Relaxed structures: amorphous W58B37Ta5

A learned potential made each cell by melting and quenching, and DFT then relaxed it at 0 K.

A cell of the glass, with its volume free (37 B, 5 Ta and 58 W atoms), relaxed in r2SCAN:
100
Lattice="10.7995 0 0 0 10.7995 0 0 0 10.7995" pbc="T T T"
W 9.146 9.164 0.107
W 8.563 2.504 0.335
W 6.479 7.556 0.33
W 3.775 8.219 0.424
B 2.172 0.819 0.469
W 3.19 2.94 0.551
W 7.205 4.944 0.63
W 2.115 5.59 0.649
B 0.07 5.652 1.294
B 2.253 9.959 1.293
W 7.384 0.397 1.359
B 5.704 9.477 1.403
W 4.298 0.385 1.507
W 0.453 3.169 1.524
W 9.157 6.901 1.53
W 10.765 0.338 1.57
W 0.919 8.073 1.602
W 5.731 2.784 1.797
Ta 4.495 5.56 1.983
B 5.335 7.856 2.237
B 9.879 9.042 2.342
B 9.228 1.857 2.373
B 2.294 3.898 2.53
W 9.125 4.35 2.48
B 2.525 6.761 2.538
W 7.556 8.806 2.486
B 6.906 4.281 2.83
W 2.16 1.514 2.932
B 3.807 3.212 2.861
W 6.959 6.377 3.118
W 3.439 8.752 3.228
W 0.695 5.462 3.489
B 3.724 0.065 3.615
B 9.231 6.314 3.699
W 7.49 2.316 3.759
B 1.471 7.611 3.784
W 0.837 9.914 3.764
W 8.954 10.515 3.776
W 5.962 10.365 3.918
B 5.562 7.946 3.978
W 10.305 2.418 4.268
W 5.229 4.425 4.283
W 4.756 1.834 4.411
W 3.33 6.405 4.677
W 2.407 3.428 4.943
B 1.259 1.419 4.988
W 8.04 8.017 5.044
W 8.358 4.834 5.061
B 8.61 1.106 5.318
B 10.079 9.021 5.353
W 2.812 0.074 5.611
B 10.744 4.217 5.583
W 10.295 6.767 5.594
B 6.844 1.347 5.655
W 5.941 6.403 5.845
W 4.721 8.804 5.83
W 10.53 0.227 6.127
W 1.687 8.422 6.062
B 4.16 2.77 6.336
W 6.285 3.462 6.404
W 1.67 5.523 6.494
W 7.641 10.278 6.544
W 8.862 2.765 6.659
B 3.511 7.181 6.842
W 5.129 0.637 6.939
B 6.753 8.21 6.859
W 0.777 2.472 7.087
W 4.06 4.93 7.206
B 2.823 3.086 7.364
W 8.111 6.4 7.45
B 1.479 10.073 7.574
B 6.972 1.735 7.703
B 0.407 6.987 7.666
W 10.189 4.858 7.758
W 10.206 8.947 7.801
B 5.844 9.449 7.751
B 6.152 5.283 7.923
B 0.438 0.437 8.272
W 3.503 9.383 8.264
W 5.244 7.352 8.46
Ta 8.982 0.695 8.658
W 4.894 2.594 8.709
W 2.682 1.149 8.808
W 7.73 8.526 8.835
B 9.632 2.94 8.859
W 7.551 3.816 8.875
Ta 2.445 6.905 8.96
W 2.092 4.091 9.203
B 6.874 6.061 9.406
W 10.66 7.026 9.832
Ta 5.6 10.265 9.92
W 0.392 1.913 10.011
W 4.787 5.08 10.021
Ta 1.067 9.759 9.977
B 8.425 6.603 10.168
W 9.869 4.628 10.412
B 3.294 10.317 10.403
B 6.209 3.144 10.484
B 9.31 0.486 10.78
B 5.634 1.575 10.758

A cell of the glass, with its volume free (37 B, 5 Ta and 58 W atoms), relaxed in r2SCAN:
100
Lattice="10.774 0 0 0 10.774 0 0 0 10.774" pbc="T T T"
W 0.946 5.526 0.098
B 4.546 6.52 0.18
W 2.519 10.717 0.193
Ta 7.573 8.927 0.267
B 9.416 1.249 0.502
W 2.786 3.27 0.625
W 5.599 3.546 0.562
W 9.5 3.551 0.559
B 7.59 4.94 0.656
W 7.328 1.452 1.082
B 7.669 6.721 1.097
W 10.127 7.885 1.203
W 2.147 8.049 1.188
B 4.242 9.655 1.258
W 0.753 1.466 1.561
W 3.335 5.558 1.65
B 0.78 9.927 1.719
W 4.071 1.306 2.035
B 7.707 3.665 1.962
B 0.356 4.041 2.025
W 4.937 7.703 2.066
W 9.204 10.375 2.097
W 9.189 5.521 2.406
B 4.373 3.692 2.594
W 6.226 5.288 2.576
W 6.136 10.243 2.594
W 7.507 7.945 2.946
W 9.419 2.556 3.038
B 0.812 8.632 2.952
W 2.827 9.826 2.966
W 2.148 3.44 3.217
W 1.041 6.24 3.151
W 6.302 2.498 3.315
B 3.021 7.411 3.269
B 7.895 0.845 3.476
B 2.133 1.209 3.484
B 7.844 4.152 3.778
B 0.026 4.294 3.806
B 7.75 6.012 4.125
B 8.146 9.852 4.094
W 0.175 10.696 4.067
B 4.526 0.121 4.16
W 9.876 8.246 4.247
W 3.929 5.497 4.309
B 5.951 6.693 4.358
W 4.092 2.438 4.688
W 4.592 8.552 4.657
B 1.797 1.959 5.033
B 10.211 3.332 5.114
W 6.524 0.167 5.204
W 9.708 5.761 5.285
W 8.245 2.271 5.371
W 2.382 10.546 5.388
W 2.086 7.189 5.47
W 6.686 4.779 5.637
W 1.472 4.162 5.694
W 7.406 7.896 5.679
B 4.474 10.696 5.962
W 8.905 10.07 6.351
W 0.121 1.507 6.474
B 9.562 7.637 6.501
B 5.637 9.167 6.542
W 4.181 4.107 6.848
W 0.632 9.046 6.762
W 3.192 1.708 6.945
Ta 4.968 6.789 6.927
B 7.508 0.846 7.041
W 9.548 3.913 7.214
B 2.519 5.61 7.291
W 6.312 2.681 7.359
W 3.489 9.131 7.442
W 7.979 6.138 7.623
B 8.627 1.982 7.675
B 2.255 7.322 7.652
W 0.171 6.19 7.762
W 5.523 0.256 7.919
B 6.09 4.924 8.038
B 10.152 10.646 8.148
Ta 1.602 0.309 8.437
W 1.662 3.656 8.448
W 6.591 8.685 8.466
Ta 9.297 8.412 8.705
B 2.079 6.092 8.961
B 3.734 10.551 9.127
W 8.028 0.366 9.155
W 10.237 1.987 9.243
B 10.374 4.325 9.331
W 7.774 3.669 9.356
Ta 4.027 5.011 9.36
W 4 2.045 9.514
W 1.351 8.224 9.466
B 6.297 1.975 9.69
W 6.442 6.305 9.897
W 4.341 8.487 9.961
B 1.618 1.872 10.095
W 9.209 6.14 10.234
B 2.893 6.696 10.378
B 0.75 3.315 10.522
W 10.461 10.245 10.463
W 5.524 10.753 10.613

A cell of the glass, with its volume free (37 B, 5 Ta and 58 W atoms), relaxed in r2SCAN:
100
Lattice="10.7924 0 0 0 10.7924 0 0 0 10.7924" pbc="T T T"
B 9.434 2.277 0.096
W 3.243 3.627 0.156
W 8.569 4.304 0.236
B 5.427 8.101 0.217
W 2.32 0.993 0.439
W 1.423 8.802 0.353
B 4.904 9.804 0.509
W 0.478 3.235 0.618
W 4.673 5.914 0.552
B 10.544 7.376 0.598
W 1.646 6.034 0.676
W 6.161 3.45 0.959
B 3.24 9.899 1.043
B 0.148 10.406 1.217
B 6.823 5.522 1.38
Ta 6.939 9.516 1.441
B 6.691 1.216 1.551
B 4.213 2.28 1.551
W 9.02 0.584 1.705
B 6.348 7.214 1.658
W 8.747 6.687 1.787
B 0.449 1.19 1.942
B 9.968 4.759 1.923
B 4.246 3.969 2.136
Ta 4.027 8.144 2.159
W 4.555 0.316 2.432
B 7.515 2.424 2.55
B 0.711 4.187 2.583
W 10.171 8.747 2.579
W 2.22 2.43 2.685
W 1.864 10.207 2.798
W 2.606 5.213 2.943
W 9.76 2.74 3.135
B 8.452 9.811 3.19
W 7.761 4.511 3.259
W 5.281 5.752 3.346
W 5.303 2.677 3.647
B 5.4 9.484 3.568
W 6.996 8.005 3.732
W 7.291 0.627 3.932
W 10.478 5.557 3.964
W 1.91 7.585 3.95
B 3.676 9.698 4.039
B 9.038 7.183 4.149
W 0.029 0.553 4.279
B 0.303 9.151 4.55
W 2.885 1.192 4.884
W 1.035 3.289 4.879
B 6.163 4.579 4.895
B 3.49 6.15 4.883
B 1.719 5.548 5.179
W 4.585 8.039 5.206
W 8.795 9.224 5.297
W 3.725 3.933 5.369
W 5.226 10.727 5.432
W 2.12 9.626 5.693
W 9.086 1.519 5.924
W 9.298 4.13 5.944
W 7.776 6.182 5.882
B 4.666 1.968 6.107
W 6.695 2.929 6.08
Ta 10.723 7.363 6.055
B 10.67 9.912 6.207
B 7.346 10.746 6.159
B 2.373 2.671 6.716
W 5.188 5.734 6.672
W 2.519 6.932 6.815
W 6.647 8.58 6.819
W 0.702 1.146 7.05
W 0.935 4.584 7.213
B 3.187 8.97 7.545
W 3.313 0.614 7.56
B 4.861 9.701 7.717
W 6.039 0.922 7.889
B 7.985 2.002 7.893
W 4.358 3.19 7.98
B 6.925 6.336 8.038
W 8.875 10.633 7.974
W 8.823 7.937 8.153
W 0.899 9.415 8.188
W 9.211 5.408 8.406
W 7.014 3.887 8.653
W 4.731 7.593 8.704
W 9.795 2.894 8.751
W 1.821 2.643 8.948
Ta 3.042 5.38 8.958
B 5.519 5.53 8.958
B 1.801 0.433 9.134
Ta 0.556 6.945 9.115
W 6.522 9.527 9.47
B 0.701 4.606 9.573
W 3.427 9.719 9.634
B 5.1 4.128 9.875
W 10.645 0.659 10.055
W 7.714 1.192 10.156
W 7.18 6.883 10.24
B 3.011 7.39 10.234
B 9.37 6.724 10.303
W 5.05 1.222 10.455
W 9.395 9.122 10.524

A cell of the glass, with its volume free (37 B, 5 Ta and 58 W atoms), relaxed in r2SCAN:
100
Lattice="10.7749 0 0 0 10.7749 0 0 0 10.7749" pbc="T T T"
W 7.848 9.367 0.285
B 7.69 5.684 0.425
B 9.808 8.402 0.411
W 3.574 7.89 0.644
B 0.359 4.957 0.722
W 5.038 0.076 0.753
B 7.451 0.711 0.782
W 6.443 7.313 0.921
W 5.142 5.069 1.091
W 10.239 0.271 1.213
W 3.591 2.605 1.23
W 0.969 8.822 1.287
B 1.612 3.891 1.618
W 9.448 6.62 1.563
W 8.783 2.402 1.753
B 3.262 9.878 1.8
W 1.681 6.348 1.916
B 6.587 1.496 1.975
B 0.551 2.279 2.113
B 5.852 3.09 2.11
B 3.111 4.624 2.22
B 9.466 8.919 2.211
W 7.574 4.797 2.489
B 4.067 6.668 2.66
W 5.233 8.962 2.728
W 1.741 0.404 2.798
W 10.476 4.36 2.767
W 7.858 10.542 2.842
B 5.891 6.312 3.033
W 4.687 1.133 3.273
W 7.725 7.584 3.444
W 2.724 8.485 3.451
B 10.256 10.049 3.462
W 4.798 4.324 3.65
W 0.178 7.6 3.705
Ta 2.153 3.038 3.758
W 10.167 1.779 3.951
W 7.057 2.358 3.984
B 8.802 3.771 4.252
W 2.443 5.731 4.33
B 2.73 1.126 4.704
W 4.878 7.223 4.759
W 9.193 5.925 4.885
W 6.53 9.385 5.165
W 0.992 10.203 5.217
W 8.602 0.295 5.312
W 3.922 10.241 5.331
B 6.066 0.789 5.358
Ta 6.78 4.725 5.443
B 0.596 6.302 5.409
W 4.556 2.473 5.613
W 9.2 8.655 5.578
W 0.167 4.017 5.663
B 2.512 4.03 5.999
B 10.162 1.976 6.145
W 2.168 7.928 6.106
B 1.813 5.685 6.52
W 1.827 1.847 6.573
W 7.651 2.187 6.7
W 4.248 5.495 6.68
W 7.247 7.135 7.01
W 4.804 8.444 7.082
B 0.345 8.924 7.13
B 3.458 3.357 7.334
W 10.235 0.198 7.437
W 10.579 6.649 7.417
W 5.2 0.466 7.532
W 8.502 4.797 7.568
B 9.272 8.422 7.74
W 5.647 3.251 7.993
W 2.417 10.042 8.022
Ta 7.625 9.967 8.075
W 10.17 2.814 8.184
W 1.605 4.314 8.215
B 1.321 8.075 8.327
B 5.398 6.877 8.394
B 1.334 1.429 8.723
B 6.876 1.503 8.707
B 3.833 4.496 8.704
W 3.133 6.928 8.728
B 10.277 5.074 8.883
B 7.824 3.101 8.959
W 3.415 2.082 9.232
W 6.525 5.318 9.334
W 10.508 9.364 9.413
B 4.081 10.763 9.388
W 8.668 7.123 9.571
W 5.457 9 9.564
B 0.107 0.781 9.728
W 8.774 1.194 9.842
B 1.95 8.634 9.881
B 6.651 0.285 9.96
B 4.654 3.829 10.073
W 0.585 6.692 10.118
B 4.935 6.757 10.112
W 9.097 4.247 10.578
W 2.719 4.91 10.621
Ta 2.193 0.092 10.694
W 6.419 2.61 10.732
Ta 0.675 2.752 10.667

A cell of the glass, with its volume free (37 B, 5 Ta and 58 W atoms), relaxed in r2SCAN:
100
Lattice="10.7833 0 0 0 10.7833 0 0 0 10.7833" pbc="T T T"
B 7.232 0.18 0.052
W 9.724 3.769 0.075
W 5.844 9.075 0.186
W 3.215 7.964 0.335
W 0.595 7.742 0.422
B 9.911 1.536 0.544
B 0.814 5.445 0.479
W 8.542 6.861 0.514
B 1.597 9.963 0.47
B 9.496 8.853 0.752
W 4.472 4.973 1.042
B 5.812 2.974 1.384
W 2.013 3.719 1.384
W 5.393 0.749 1.636
Ta 7.956 1.802 1.653
B 4.076 9.592 1.773
W 10.654 10.544 1.849
W 7.843 9.805 1.853
Ta 2.576 0.932 2.031
W 7.406 4.682 1.962
B 4.244 2.793 2.265
W 10.193 5.128 2.308
W 1.829 6.29 2.494
W 6.931 7.403 2.613
B 5.681 9.405 2.647
W 10.539 2.417 2.702
W 1.934 8.995 2.695
B 5.435 5.414 2.806
W 4.326 7.461 2.817
W 9.807 7.93 2.865
B 1.302 4.287 3.42
B 8.515 6.044 3.441
B 2.024 2.667 3.481
W 6.107 2.985 3.653
B 8.314 2.126 3.926
W 3.592 4.461 3.921
B 0.189 9.492 3.92
W 3.982 10.269 3.972
W 9.194 0.064 4.058
W 6.568 0.316 4.105
B 7.768 8.993 4.062
B 10.085 6.129 4.321
W 1.12 0.699 4.479
W 6.404 5.766 4.575
B 3.105 8.323 4.564
W 8.703 4.178 4.79
B 1.598 5.427 4.837
B 9.758 2.032 4.983
W 0.894 7.63 5.048
W 5.685 8.473 5.107
W 3.57 1.972 5.247
W 0.778 3.304 5.289
W 8.54 7.279 5.373
B 5.706 1.82 5.577
W 3.616 6.541 5.649
B 10.467 9.589 5.561
W 5.92 3.926 6.235
W 8.066 9.741 6.22
W 7.801 1.695 6.295
Ta 2.453 9.874 6.305
B 1.686 1.64 6.54
B 9.693 2.975 6.516
B 7.78 5.528 6.453
W 10.556 5.489 6.562
W 5.258 10.707 6.695
W 10.377 0.661 6.917
W 2.727 4.142 6.864
W 5.897 6.518 7.23
B 5.18 2.098 7.288
B 6.253 8.738 7.301
W 10.404 8.578 7.524
W 1.793 6.99 7.625
W 8.409 4.132 7.944
B 3.838 5.956 7.859
W 0.389 3.012 8.149
W 3.07 1.531 8.185
B 6.724 2.78 8.175
W 8.241 7.071 8.236
B 3.762 10.259 8.233
B 1.303 4.934 8.344
W 4.008 8.109 8.515
W 4.748 3.993 8.639
B 5.482 9.762 8.755
W 7.848 9.771 8.81
B 6.264 8.117 8.93
W 1.658 9.662 8.976
B 2.454 3.466 9.154
Ta 8.662 1.716 9.288
W 10.428 5.964 9.342
W 5.886 1.084 9.359
B 8.221 5.341 9.756
B 9.515 8.201 9.759
W 2.767 5.699 9.914
B 1.021 4.151 10.048
W 10.145 10.335 10.027
W 6.805 3.726 10.304
W 6.077 6.399 10.271
Ta 1.178 1.643 10.414
W 3.632 10.607 10.453
W 3.985 2.533 10.767

A cell of the glass, with its volume free (37 B, 5 Ta and 58 W atoms), relaxed in r2SCAN:
100
Lattice="10.7915 0 0 0 10.7915 0 0 0 10.7915" pbc="T T T"
B 1.16 3.874 0.203
W 3.282 4.379 0.24
W 9.714 9.35 0.569
W 8.082 0.753 0.799
B 5.933 1.535 0.756
B 5.095 6.073 0.75
B 9.014 4.368 0.941
W 2.102 1.958 1.024
W 4.036 0.023 1.269
W 7.178 9.043 1.295
W 9.316 6.604 1.468
W 2.425 8.613 1.509
W 1.297 5.871 1.648
B 8.776 2.778 1.742
W 6.84 5.159 1.843
B 0.308 7.938 1.905
B 6.954 2.45 2.076
W 4.704 2.799 2.103
W 5.03 7.817 2.082
B 0.519 9.684 2.17
B 1.931 10.729 2.18
B 2.526 3.74 2.331
W 10.596 1.099 2.421
B 7.303 7.31 2.578
W 4.076 5.367 2.668
W 6.171 0.277 2.817
B 1.01 2.939 2.879
W 10.011 4.266 2.964
W 9.244 8.893 3.087
W 2.675 1.666 3.626
B 5.984 6.419 3.703
W 8.279 1.859 3.764
W 2.709 7.296 3.861
W 3.938 9.709 4.032
W 8.31 6.146 4.105
B 7.991 10.312 4.108
B 3.979 3.602 4.287
W 6.242 4.186 4.325
W 1.794 4.431 4.347
Ta 0.085 7.052 4.255
W 6.458 8.637 4.296
W 1.272 10.074 4.383
B 8.554 3.891 4.616
W 5.015 1.62 4.862
W 0.31 2.3 5.022
W 9.817 0.08 5.36
B 3.03 0.418 5.456
W 3.932 5.685 5.455
B 4.523 8.009 5.564
B 1.551 6.199 5.738
W 7.053 0.275 5.801
W 10.296 4.815 5.833
W 8.745 8.584 5.757
B 7.862 4.817 5.938
W 6.453 6.66 6.081
B 8.795 6.408 6.268
B 0.222 9.092 6.315
W 2.352 8.207 6.403
W 8.292 2.666 6.524
Ta 3.123 2.53 6.633
W 4.346 10.139 6.844
Ta 5.563 4.188 7.053
Ta 1.416 0.253 7.252
B 9.883 0.984 7.317
W 10.671 7.1 7.513
W 5.759 1.489 7.628
W 2.185 5.226 7.588
B 8.295 7.43 7.59
W 10.682 2.974 7.838
Ta 6.825 9.251 7.762
W 4.446 7.061 7.88
B 10.755 5.066 7.963
W 8.259 5.169 8.158
B 1.121 8.921 8.268
W 9.746 9.648 8.33
B 3.653 0.863 8.439
B 6.682 6.951 8.358
B 6.988 3.186 8.513
B 2.107 7.384 8.503
W 8.136 1.068 8.781
B 3.986 4.848 8.845
B 10.778 1 8.922
B 8.79 3.204 8.982
W 2.04 2.451 9.232
W 3.151 9.346 9.256
W 5.947 5.317 9.747
W 4.792 2.615 9.772
W 8.405 7.511 9.79
B 7.702 9.777 9.923
W 5.52 10.747 9.853
B 9.747 0.314 10.147
B 3.234 0.743 10.099
W 10.441 5.205 10.073
W 5.71 8.114 10.11
W 0.637 7.732 10.221
W 3.304 6.861 10.412
W 1.138 10.623 10.543
B 8.141 5.421 10.644
W 10.239 2.46 10.662
W 7.392 3.185 10.698
